Relaxed structures from a DFT study of an O vacancy holding one H in amorphous Ga-Zn oxide (Ga:Zn = 1:1)

They can include metastable forms and reference structures, such as a clean host or a free molecule. Learned potentials proposed many of the starting structures, and made any amorphous part.

A periodic cell (Ga36HO89Zn36, charge +1), relaxed in r2SCAN:
162
Lattice="12.65 0 0 0 12.65 0 0 0 12.65" pbc="T T T"
O 7.924 7.16 0.088
O 5.403 3.478 0.164
O 7.193 9.984 0.21
Zn 10.678 0.131 0.343
O 10.181 9.246 0.331
O 5.647 0.522 0.533
O 11.256 6.635 0.617
Ga 6.534 8.281 0.583
Ga 3.95 12.339 0.733
Ga 9.316 3.205 0.856
Ga 3.902 4.245 0.918
O 4.3 10.521 0.949
Zn 7.038 11.852 0.912
Zn 9.606 7.51 1.014
O 10.623 1.902 1.101
O 2.614 2.931 1.109
Zn 2.563 9.443 1.122
Ga 6.191 2.183 1.195
O 1.175 5.866 1.194
Zn 11.732 9.833 1.199
O 0.939 10.579 1.196
O 7.9 2.46 1.84
O 10.047 4.602 1.849
Ga 12.069 5.426 1.798
O 11.323 11.769 1.922
O 3.968 5.622 2.1
O 0.603 1.087 2.287
O 3.361 0.273 2.385
O 6.113 8.209 2.391
Ga 0.486 11.908 2.39
Ga 2.336 1.784 2.519
Ga 11.735 2.203 2.484
O 12.63 3.772 2.546
Ga 2.316 6.406 2.489
O 2.429 8.24 2.627
O 5.275 2.431 2.815
O 6.451 11.852 2.866
Zn 5.413 6.515 3.048
O 9.195 7.414 2.987
O 11.804 9.092 2.992
Zn 5.233 10.141 3.02
Ga 9.8 5.681 3.313
Zn 5.079 0.515 3.356
H 6.35 5.04 3.402
Zn 10.246 11.523 3.408
O 11.622 6.163 3.537
Zn 8.471 2.008 3.74
Zn 0.912 9.251 3.716
O 9.017 10.037 3.715
Zn 7.559 8.447 3.814
Ga 10.322 8.659 3.905
O 1.009 11.23 4.013
O 8.936 0.161 4.054
O 10.693 2.175 4.103
Ga 5.924 3.61 4.101
O 1.888 5.652 4.134
O 2.222 2.434 4.212
Zn 0.991 3.897 4.204
O 3.769 10.226 4.271
Ga 7.663 11.417 4.325
Zn 3.308 8.438 4.611
O 6.539 9.905 4.634
O 9.263 4.699 4.727
O 4.535 6.902 4.789
O 7.244 2.788 5.051
Zn 10.906 3.89 5.133
Zn 0.254 6.507 5.05
O 4.376 0.702 5.172
O 7.386 7.149 5.219
O 11.135 11.687 5.212
O 4.498 3.82 5.264
O 1.454 8.199 5.254
Zn 3.35 5.417 5.395
Ga 10.699 0.853 5.459
Ga 3.517 2.295 5.509
Zn 3.43 11.535 5.574
Ga 0.371 11.811 5.639
O 10.599 8.535 5.707
O 12.576 4.364 5.755
O 12.531 1.049 6.012
Zn 8.347 5.73 6.08
Ga 5.852 6.872 6.142
O 7.319 12.049 6.097
Zn 5.705 0.343 6.547
Zn 6.147 9.969 6.478
O 1.962 12.273 6.613
Zn 10.824 10.262 6.665
O 9.599 1.308 6.852
Zn 7.13 3.251 6.991
O 6.554 5.295 7.006
O 2.614 2.496 7.148
O 12.486 6.847 7.067
Zn 0.96 8.542 7.083
O 0.164 10.451 7.057
O 4.766 11.257 7.082
Ga 10.733 7.43 7.206
Ga 1.229 1.252 7.269
O 3.121 5.622 7.277
O 9.725 5.954 7.348
O 5.185 8.123 7.3
Ga 8.549 12.487 7.394
O 5.97 1.865 7.641
Zn 0.058 4.936 7.588
O 9.55 11.042 7.795
O 7.11 9.764 8.111
Zn 3.466 7.3 8.231
Ga 3.002 4.061 8.286
Zn 10.034 2.266 8.531
O 10.4 8.68 8.498
Ga 1.12 11.256 8.52
O 2.12 8.616 8.586
O 8.457 3.495 8.705
O 0.526 0.439 8.797
O 11.352 3.809 8.796
Zn 5.963 5.355 8.845
Ga 8.772 9.578 8.838
O 1.302 4.227 8.904
Ga 4.466 11.126 8.877
Zn 9.794 5.026 9.007
O 7.896 0.28 9.071
Ga 6.063 8.498 9.07
Ga 6.303 1.156 9.3
O 4.54 4.116 9.255
O 2.742 11.595 9.292
O 4.987 6.932 9.565
O 5.104 12.575 9.847
O 10.463 1.024 9.902
O 7.72 8.119 9.885
O 4.929 9.701 9.915
O 0.406 10.341 9.973
Ga 0.012 3.726 10.127
Zn 11.31 9.492 10.095
Zn 3.291 0.482 10.342
Ga 12.172 0.726 10.376
Ga 1.463 8.626 10.375
O 9.478 10.375 10.438
Ga 7.831 3.569 10.509
O 7.093 5.272 10.456
Zn 9.147 12.422 10.458
O 6.359 2.46 10.59
O 9.889 6.199 10.563
O 3.228 2.318 10.759
O 2.412 7.051 10.837
O 12.355 7.999 10.81
Ga 4.698 3.361 10.964
Ga 8.15 6.701 10.953
O 0.316 2.229 11.103
Ga 4.173 6.698 11.207
O 12.588 5.059 11.355
Ga 11.481 6.53 11.45
Zn 4.313 9.696 11.717
O 9.077 3.385 11.751
O 2.338 9.597 11.777
Zn 1.148 11.22 11.848
O 12.103 12.219 11.779
O 3.637 4.997 11.852
Zn 1.638 5.716 11.963
O 2.564 0.043 12.208
Zn 1.917 2.026 12.161
Ga 8.902 10.242 12.206
O 4.976 7.898 12.337
O 8.838 12.114 12.487

A periodic cell (Ga36HO89Zn36, charge +1), relaxed in HSE06:
162
Lattice="12.65 0 0 0 12.65 0 0 0 12.65" pbc="T T T"
O 7.922 7.168 0.084
O 5.385 3.469 0.156
O 7.197 9.979 0.209
O 10.182 9.252 0.323
Zn 10.672 0.127 0.361
O 5.643 0.525 0.534
O 11.245 6.609 0.606
Ga 6.533 8.282 0.581
Ga 3.949 12.338 0.731
Ga 9.31 3.207 0.863
Ga 3.893 4.24 0.912
O 4.284 10.524 0.928
Zn 7.024 11.843 0.911
Zn 9.611 7.518 1.006
O 10.611 1.901 1.122
O 2.603 2.931 1.106
Zn 2.555 9.453 1.126
Ga 6.187 2.187 1.186
O 1.165 5.857 1.202
Zn 11.715 9.842 1.226
O 0.934 10.587 1.208
O 7.885 2.481 1.833
Ga 12.061 5.422 1.803
O 10.039 4.602 1.853
O 11.318 11.765 1.945
O 3.958 5.615 2.093
O 0.593 1.083 2.308
O 3.347 0.28 2.369
O 6.114 8.203 2.386
Ga 0.475 11.906 2.402
Ga 2.325 1.785 2.512
Ga 11.728 2.196 2.495
Ga 2.31 6.399 2.487
O 12.61 3.767 2.555
O 2.421 8.229 2.622
O 5.279 2.427 2.807
O 6.394 11.817 2.851
Zn 5.4 6.513 3.041
O 9.203 7.426 2.983
O 11.805 9.075 2.999
Zn 5.222 10.124 3.031
Zn 5.061 0.516 3.34
Ga 9.792 5.695 3.299
H 6.358 5.034 3.385
Zn 10.233 11.563 3.442
O 11.615 6.154 3.533
Zn 8.447 1.99 3.741
Zn 0.912 9.248 3.715
O 9.025 10.038 3.729
Zn 7.559 8.45 3.813
O 8.846 0.141 3.932
Ga 10.318 8.672 3.91
O 0.992 11.227 4.022
O 10.711 2.153 4.13
Ga 5.921 3.609 4.087
O 1.894 5.652 4.133
O 2.236 2.443 4.2
Zn 0.997 3.899 4.197
O 3.762 10.205 4.281
Ga 7.637 11.413 4.298
Zn 3.293 8.419 4.612
O 6.543 9.904 4.64
O 9.263 4.726 4.717
O 4.54 6.896 4.794
O 7.243 2.808 5.043
Zn 0.253 6.498 5.049
Zn 10.902 3.911 5.095
O 4.386 0.703 5.168
O 7.377 7.155 5.218
O 11.143 11.749 5.235
O 4.501 3.812 5.253
O 1.443 8.194 5.256
Zn 3.36 5.411 5.395
Ga 10.806 0.912 5.537
Ga 3.523 2.289 5.497
Zn 3.463 11.524 5.584
O 12.568 4.374 5.737
O 10.605 8.55 5.709
Ga 0.396 11.81 5.655
O 12.605 1.065 6.043
Zn 8.348 5.748 6.075
Ga 5.852 6.873 6.144
O 7.343 12.062 6.081
Zn 5.726 0.347 6.535
Zn 6.171 9.971 6.486
O 1.987 12.255 6.618
Zn 10.828 10.28 6.661
O 9.629 1.308 6.863
Zn 7.089 3.269 6.98
O 6.553 5.303 7.013
O 2.648 2.484 7.149
O 12.471 6.845 7.068
Zn 0.948 8.533 7.085
O 0.169 10.462 7.065
O 4.794 11.262 7.085
Ga 10.729 7.442 7.202
Ga 1.294 1.226 7.308
O 3.13 5.619 7.278
O 5.196 8.114 7.309
O 9.715 5.978 7.35
Ga 8.566 12.489 7.382
O 5.975 1.861 7.642
Zn 0.041 4.925 7.576
O 9.548 11.04 7.794
O 7.119 9.756 8.117
Zn 3.471 7.301 8.239
Ga 3.007 4.062 8.279
O 10.396 8.683 8.495
Ga 1.124 11.241 8.541
Zn 10.017 2.274 8.561
O 2.103 8.6 8.591
O 8.454 3.504 8.724
O 0.549 0.427 8.814
O 11.348 3.82 8.794
Ga 8.775 9.577 8.84
O 1.298 4.197 8.872
Zn 5.957 5.363 8.857
Ga 4.481 11.129 8.872
Zn 9.786 5.036 8.999
O 7.909 0.292 9.054
Ga 6.066 8.499 9.075
Ga 6.318 1.16 9.296
O 4.533 4.12 9.261
O 2.757 11.588 9.278
O 4.983 6.938 9.576
O 5.121 12.576 9.832
O 10.476 1.01 9.898
O 7.718 8.111 9.88
O 4.936 9.707 9.909
O 0.401 10.335 9.982
Ga 0.015 3.731 10.111
Zn 11.306 9.478 10.095
Zn 3.318 0.467 10.353
Ga 12.179 0.729 10.384
Ga 1.454 8.617 10.381
O 9.471 10.367 10.438
Zn 9.15 12.413 10.447
Ga 7.826 3.577 10.52
O 7.093 5.275 10.464
O 6.358 2.465 10.581
O 9.883 6.198 10.565
O 3.236 2.309 10.752
O 12.35 7.989 10.812
O 2.415 7.055 10.851
Ga 4.696 3.355 10.959
Ga 8.148 6.703 10.955
O 0.319 2.239 11.087
Ga 4.171 6.696 11.214
O 12.599 5.068 11.325
Ga 11.476 6.519 11.443
Zn 4.295 9.683 11.706
O 9.063 3.378 11.763
O 2.323 9.589 11.778
O 12.111 12.237 11.791
O 3.635 5 11.855
Zn 1.147 11.22 11.863
Zn 1.634 5.721 11.971
Zn 1.923 2.024 12.146
O 2.573 0.043 12.2
Ga 8.9 10.244 12.205
O 4.98 7.896 12.335
O 8.841 12.108 12.48

A periodic cell (Ga36HO89Zn36, net moment 1 μB), relaxed in r2SCAN:
162
Lattice="12.65 0 0 0 12.65 0 0 0 12.65" pbc="T T T"
O 5.41 3.454 0.148
O 7.952 7.22 0.103
O 7.207 9.999 0.206
O 10.247 9.311 0.323
Zn 10.676 0.123 0.428
O 5.646 0.476 0.514
Ga 6.54 8.308 0.628
O 11.269 6.681 0.692
Ga 3.947 12.312 0.722
Ga 9.316 3.176 0.886
Ga 3.936 4.247 0.92
O 4.296 10.505 0.934
Zn 9.624 7.612 1.03
Zn 7.042 11.82 0.978
O 10.677 1.937 1.1
O 2.593 2.977 1.113
Ga 6.171 2.135 1.166
Zn 2.569 9.459 1.168
Zn 11.757 9.912 1.248
O 1.14 5.791 1.309
O 0.961 10.624 1.258
O 7.869 2.414 1.838
O 9.936 4.635 1.868
Ga 11.971 5.522 1.965
O 11.352 11.842 2.035
O 4.031 5.658 2.07
O 0.637 1.167 2.32
O 3.321 0.234 2.37
O 6.159 8.233 2.435
Ga 0.524 11.978 2.444
Ga 2.405 1.807 2.514
Ga 11.725 2.198 2.541
Ga 2.351 6.38 2.523
H 7.227 5.522 2.619
O 2.395 8.223 2.649
O 5.129 2.386 2.728
O 12.41 3.88 2.813
O 6.434 11.881 2.906
Ga 8.799 5.527 3.017
Zn 5.586 6.439 3.046
O 9.266 7.371 2.957
O 11.749 9.27 3.128
Zn 5.307 10.063 3.122
Zn 5.028 0.472 3.37
O 8.81 10.141 3.526
Zn 10.426 11.053 3.505
Zn 8.445 1.963 3.739
O 11.863 6.424 3.657
Zn 0.956 9.291 3.759
Ga 5.777 3.657 3.929
Ga 10.793 7.917 3.906
Zn 7.759 8.537 3.878
O 10.666 2.214 4.101
O 1.043 11.272 4.063
O 9.031 0.188 4.152
O 2.307 2.464 4.206
O 2.042 5.601 4.183
O 3.742 10.204 4.249
Zn 1.066 3.886 4.28
Ga 7.708 11.441 4.306
O 9.268 4.844 4.63
Zn 3.362 8.395 4.607
Zn 10.986 4.122 4.731
O 6.531 9.887 4.704
O 4.615 6.878 4.767
O 7.151 2.879 4.855
O 4.327 0.638 5.182
Zn 0.494 6.46 5.218
O 7.453 7.111 5.174
O 1.52 8.229 5.313
O 11.128 11.612 5.255
Ga 10.562 0.794 5.356
O 4.588 3.698 5.438
Zn 3.508 5.367 5.431
Ga 3.493 2.219 5.586
Zn 3.362 11.478 5.582
O 12.57 4.449 5.73
O 10.59 8.407 5.679
Ga 0.327 11.805 5.682
O 12.481 1.021 5.981
Zn 8.407 5.685 6.115
Ga 5.928 6.935 6.119
O 7.303 12.044 6.101
Zn 6.18 10.011 6.523
Zn 5.664 0.262 6.554
Zn 10.789 10.166 6.624
Zn 6.509 3.369 6.663
O 1.928 12.259 6.666
O 9.626 1.243 6.877
O 6.543 5.33 7.019
O 0.144 10.421 7.095
O 4.707 11.213 7.094
O 2.538 2.484 7.173
O 12.535 6.846 7.173
Ga 10.766 7.386 7.237
Zn 0.974 8.558 7.15
Ga 1.136 1.244 7.272
O 3.116 5.612 7.275
O 5.206 8.102 7.32
O 9.749 5.922 7.411
Ga 8.555 12.467 7.393
O 5.883 1.844 7.586
Zn 12.623 4.869 7.602
O 9.511 10.974 7.749
Zn 3.48 7.281 8.223
O 7.071 9.801 8.183
Ga 2.974 4.066 8.304
Zn 9.983 2.26 8.52
O 10.393 8.663 8.499
Ga 1.092 11.264 8.548
O 2.143 8.581 8.652
O 0.488 0.437 8.827
O 11.374 3.788 8.828
Ga 8.759 9.565 8.846
O 8.519 3.522 8.852
O 1.295 4.266 8.937
Zn 5.993 5.365 8.887
Ga 4.435 11.119 8.896
O 7.873 0.272 9.061
Zn 9.803 5.002 9.083
Ga 6.043 8.493 9.099
O 4.55 4.101 9.219
Ga 6.302 1.19 9.253
O 2.715 11.583 9.336
O 4.959 6.924 9.591
O 5.083 12.609 9.788
O 10.439 1.02 9.915
O 7.716 8.069 9.853
O 4.906 9.699 9.939
O 0.387 10.329 9.996
Zn 11.295 9.474 10.104
Ga 0.021 3.736 10.164
Zn 3.282 0.502 10.329
Ga 12.137 0.733 10.415
Ga 1.45 8.614 10.424
O 9.46 10.375 10.441
O 7.049 5.274 10.542
Zn 9.108 12.449 10.484
O 6.338 2.457 10.573
Ga 7.822 3.568 10.559
O 9.889 6.198 10.634
O 3.21 2.336 10.75
O 12.339 7.99 10.847
Ga 4.691 3.369 10.948
Ga 8.142 6.697 10.985
O 2.389 7.059 10.972
O 0.312 2.227 11.127
Ga 4.164 6.696 11.245
O 12.582 5.053 11.411
Ga 11.481 6.524 11.516
Zn 4.291 9.68 11.736
O 9.054 3.35 11.802
O 2.309 9.609 11.817
O 12.099 12.228 11.827
O 3.649 4.981 11.851
Zn 1.141 11.233 11.87
Zn 1.611 5.716 12.079
O 2.566 0.059 12.205
Zn 1.919 2.032 12.17
Ga 8.919 10.271 12.222
O 5.003 7.898 12.349
O 8.85 12.136 12.51

A periodic cell (Ga36HO89Zn36, net moment 1 μB), relaxed in HSE06:
162
Lattice="12.65 0 0 0 12.65 0 0 0 12.65" pbc="T T T"
O 5.402 3.446 0.145
O 7.946 7.224 0.097
O 7.216 9.997 0.208
O 10.242 9.308 0.325
Zn 10.679 0.127 0.428
O 5.651 0.477 0.522
Ga 6.541 8.313 0.625
O 11.256 6.656 0.682
Ga 3.95 12.317 0.717
Ga 9.315 3.179 0.897
Ga 3.935 4.243 0.918
O 4.288 10.516 0.91
Zn 9.621 7.604 1.028
Zn 7.037 11.812 0.977
O 10.673 1.94 1.11
O 2.592 2.976 1.111
Ga 6.174 2.138 1.161
Zn 2.57 9.474 1.171
O 1.133 5.795 1.315
Zn 11.745 9.911 1.263
O 0.955 10.628 1.261
O 7.868 2.408 1.837
O 9.927 4.631 1.883
Ga 11.969 5.527 1.969
O 11.347 11.837 2.036
O 4.02 5.654 2.064
O 0.631 1.161 2.325
O 3.324 0.245 2.357
O 6.163 8.24 2.429
Ga 0.513 11.974 2.445
Ga 2.395 1.804 2.506
Ga 11.725 2.199 2.542
Ga 2.347 6.382 2.521
H 7.231 5.506 2.625
O 2.389 8.221 2.645
O 5.139 2.387 2.72
O 12.402 3.88 2.81
O 6.435 11.876 2.915
Ga 8.8 5.527 3.032
Zn 5.565 6.458 3.039
O 9.27 7.367 2.958
O 11.743 9.268 3.133
Zn 5.325 10.06 3.153
Zn 5.026 0.477 3.36
O 8.815 10.144 3.544
Zn 10.423 11.066 3.518
Zn 8.44 1.953 3.737
O 11.862 6.434 3.651
Zn 0.949 9.291 3.758
Ga 5.779 3.652 3.92
Ga 10.789 7.919 3.907
Zn 7.764 8.537 3.887
O 10.679 2.201 4.105
O 1.03 11.273 4.061
O 9.035 0.186 4.165
O 2.305 2.469 4.193
O 2.046 5.607 4.181
Zn 1.068 3.897 4.267
O 3.75 10.196 4.259
Ga 7.712 11.439 4.314
O 9.277 4.853 4.641
Zn 3.346 8.39 4.607
Zn 10.987 4.11 4.72
O 6.547 9.887 4.721
O 7.152 2.888 4.846
O 4.616 6.882 4.776
O 4.332 0.644 5.177
Zn 0.489 6.46 5.214
O 7.449 7.109 5.178
O 1.51 8.232 5.314
O 11.134 11.618 5.265
Ga 10.57 0.794 5.367
O 4.584 3.688 5.422
Zn 3.516 5.366 5.425
Ga 3.485 2.215 5.571
Zn 3.376 11.482 5.585
O 12.571 4.452 5.719
O 10.59 8.408 5.678
Ga 0.331 11.809 5.684
O 12.484 1.017 5.994
Zn 8.403 5.687 6.119
Ga 5.929 6.93 6.122
O 7.308 12.051 6.103
Zn 6.187 10.017 6.536
Zn 5.667 0.268 6.551
Zn 6.486 3.366 6.645
Zn 10.793 10.173 6.631
O 1.932 12.263 6.649
O 9.633 1.236 6.884
O 6.534 5.326 7.018
O 0.154 10.43 7.101
O 4.716 11.218 7.097
O 2.54 2.478 7.162
O 12.52 6.847 7.167
Ga 10.758 7.391 7.233
Zn 0.964 8.554 7.153
Ga 1.147 1.232 7.272
O 3.126 5.606 7.272
O 5.218 8.091 7.33
O 9.728 5.947 7.426
Ga 8.556 12.467 7.396
O 5.891 1.842 7.589
Zn 12.62 4.868 7.591
O 9.503 10.973 7.749
Zn 3.487 7.275 8.232
O 7.079 9.792 8.189
Ga 2.975 4.063 8.292
Zn 9.985 2.259 8.528
O 10.393 8.671 8.49
Ga 1.085 11.263 8.56
O 2.129 8.556 8.658
O 0.495 0.436 8.828
O 11.378 3.796 8.824
Ga 8.762 9.565 8.849
O 8.53 3.518 8.874
O 1.297 4.255 8.917
Zn 5.984 5.366 8.892
Ga 4.438 11.123 8.893
O 7.873 0.273 9.06
Zn 9.803 5.002 9.081
Ga 6.046 8.495 9.103
O 4.54 4.102 9.22
Ga 6.307 1.194 9.253
O 2.718 11.586 9.316
O 4.96 6.928 9.602
O 5.088 12.611 9.777
O 10.447 1.012 9.914
O 7.714 8.067 9.855
O 4.908 9.704 9.93
O 0.386 10.324 9.998
Ga 0.028 3.744 10.149
Zn 11.297 9.463 10.098
Zn 3.295 0.496 10.331
Ga 12.143 0.741 10.413
Ga 1.446 8.606 10.429
O 9.459 10.366 10.442
O 7.056 5.275 10.537
Zn 9.113 12.441 10.476
O 6.334 2.466 10.565
Ga 7.82 3.572 10.568
O 9.885 6.199 10.637
O 3.217 2.333 10.748
Ga 4.687 3.37 10.945
O 12.338 7.983 10.85
Ga 8.14 6.698 10.985
O 2.395 7.064 10.992
O 0.317 2.238 11.11
Ga 4.165 6.697 11.252
O 12.591 5.062 11.388
Ga 11.477 6.517 11.511
Zn 4.278 9.671 11.725
O 9.03 3.353 11.823
O 2.3 9.604 11.814
O 12.11 12.246 11.825
O 3.658 4.982 11.854
Zn 1.144 11.235 11.876
Zn 1.608 5.719 12.085
O 2.576 0.062 12.197
Zn 1.923 2.032 12.159
Ga 8.923 10.27 12.222
O 5.008 7.9 12.347
O 8.859 12.128 12.504

A periodic cell (Ga36HO89Zn36, charge -1), relaxed in r2SCAN:
162
Lattice="12.65 0 0 0 12.65 0 0 0 12.65" pbc="T T T"
O 5.403 3.469 0.148
O 7.97 7.267 0.068
O 10.25 9.33 0.33
O 7.195 9.986 0.262
Zn 10.674 0.093 0.442
O 5.655 0.494 0.521
O 11.246 6.686 0.686
Ga 6.53 8.272 0.68
Ga 3.966 12.319 0.75
Ga 9.361 3.154 0.891
Ga 3.924 4.274 0.907
Zn 9.62 7.634 1.04
O 4.298 10.503 0.958
Zn 7.039 11.829 0.998
O 10.714 1.91 1.091
O 2.598 2.981 1.113
Ga 6.166 2.166 1.192
Zn 2.564 9.469 1.182
O 1.087 5.791 1.292
Zn 11.763 9.91 1.254
O 0.958 10.635 1.265
O 7.899 2.392 1.81
O 10.099 4.567 1.885
O 3.939 5.779 1.916
Ga 11.944 5.479 1.954
O 11.346 11.834 2.058
H 7.495 5.468 2.223
O 0.655 1.159 2.312
O 3.344 0.246 2.39
Ga 2.419 1.814 2.519
Ga 11.745 2.2 2.546
Ga 2.293 6.403 2.502
O 6.139 8.128 2.474
Ga 0.519 11.981 2.457
O 2.33 8.245 2.654
O 5.152 2.427 2.752
O 12.482 3.853 2.821
Ga 8.861 5.494 2.938
O 6.422 11.893 2.915
O 9.286 7.369 2.96
Zn 5.526 6.24 3.103
O 11.736 9.268 3.136
Zn 5.285 10.049 3.127
Zn 5.065 0.547 3.39
O 8.788 10.134 3.525
Zn 10.427 11.001 3.515
Zn 8.367 1.964 3.75
O 11.88 6.408 3.651
Zn 0.941 9.297 3.773
Ga 5.791 3.877 3.861
Ga 10.803 7.891 3.911
Zn 7.727 8.509 3.86
O 10.688 2.211 4.104
O 1.025 11.276 4.079
O 9.007 0.205 4.154
O 2.308 2.447 4.219
O 2.06 5.615 4.176
O 3.707 10.212 4.235
Zn 1.098 3.894 4.297
Ga 7.696 11.438 4.301
O 9.29 4.869 4.59
Zn 3.338 8.408 4.627
Zn 10.998 4.119 4.726
O 6.506 9.892 4.694
O 7.103 2.927 4.804
O 4.581 6.94 4.827
O 4.321 0.627 5.196
Zn 0.503 6.454 5.223
Ga 10.538 0.791 5.339
O 7.512 7.212 5.293
O 1.492 8.235 5.329
O 11.106 11.606 5.26
Zn 3.537 5.374 5.43
O 4.584 3.7 5.476
Ga 3.513 2.226 5.586
Zn 3.355 11.485 5.576
O 12.581 4.451 5.736
O 10.617 8.399 5.682
Ga 0.306 11.8 5.699
O 12.472 1.007 5.998
Zn 8.4 5.669 6.081
Ga 5.934 6.959 6.121
O 7.303 12.03 6.106
Zn 6.181 10.002 6.521
Zn 5.663 0.254 6.561
Zn 6.412 3.38 6.583
Zn 10.779 10.153 6.633
O 1.917 12.238 6.688
O 9.629 1.231 6.883
O 6.534 5.34 7.009
O 0.128 10.417 7.109
O 4.7 11.205 7.094
O 2.535 2.472 7.177
O 12.529 6.838 7.192
Ga 10.754 7.366 7.235
Zn 0.956 8.55 7.168
Ga 1.136 1.238 7.276
O 3.082 5.615 7.275
O 5.201 8.116 7.343
O 9.756 5.887 7.388
Ga 8.552 12.46 7.397
O 5.904 1.84 7.577
Zn 12.635 4.864 7.609
O 9.51 10.97 7.763
Zn 3.477 7.276 8.219
O 7.053 9.834 8.2
Ga 2.977 4.06 8.29
Zn 9.984 2.244 8.527
O 10.38 8.652 8.494
Ga 1.1 11.265 8.549
O 2.138 8.577 8.662
O 0.491 0.436 8.84
O 11.384 3.769 8.826
Ga 8.743 9.554 8.845
O 8.541 3.51 8.888
O 1.305 4.261 8.948
Zn 5.994 5.362 8.876
Ga 4.445 11.119 8.898
O 7.882 0.275 9.067
Zn 9.812 4.992 9.074
Ga 6.028 8.495 9.097
Ga 6.314 1.207 9.248
O 4.561 4.078 9.195
O 2.723 11.577 9.349
O 4.948 6.916 9.594
O 7.71 8.052 9.811
O 5.097 12.616 9.777
O 10.44 1.012 9.937
O 4.906 9.705 9.955
O 0.384 10.329 9.996
Zn 11.289 9.468 10.098
Ga 0.026 3.73 10.165
Zn 3.3 0.492 10.342
Ga 12.142 0.73 10.428
Ga 1.449 8.621 10.435
O 7.045 5.277 10.538
O 9.439 10.353 10.451
Zn 9.111 12.426 10.485
O 6.347 2.462 10.582
Ga 7.83 3.576 10.582
O 9.891 6.216 10.605
O 3.219 2.326 10.751
Ga 4.69 3.376 10.943
O 12.337 7.993 10.851
Ga 8.142 6.702 10.969
O 2.387 7.073 11.001
O 0.32 2.225 11.137
Ga 4.162 6.692 11.253
O 12.571 5.057 11.398
Ga 11.468 6.528 11.52
O 9.073 3.436 11.826
O 3.643 4.961 11.803
O 2.312 9.619 11.825
Zn 4.299 9.676 11.756
O 12.106 12.221 11.836
Zn 1.153 11.241 11.881
Zn 1.598 5.718 12.08
O 2.586 0.055 12.22
Zn 1.933 2.028 12.176
Ga 8.894 10.255 12.238
O 5.023 7.9 12.332
O 8.845 12.125 12.512
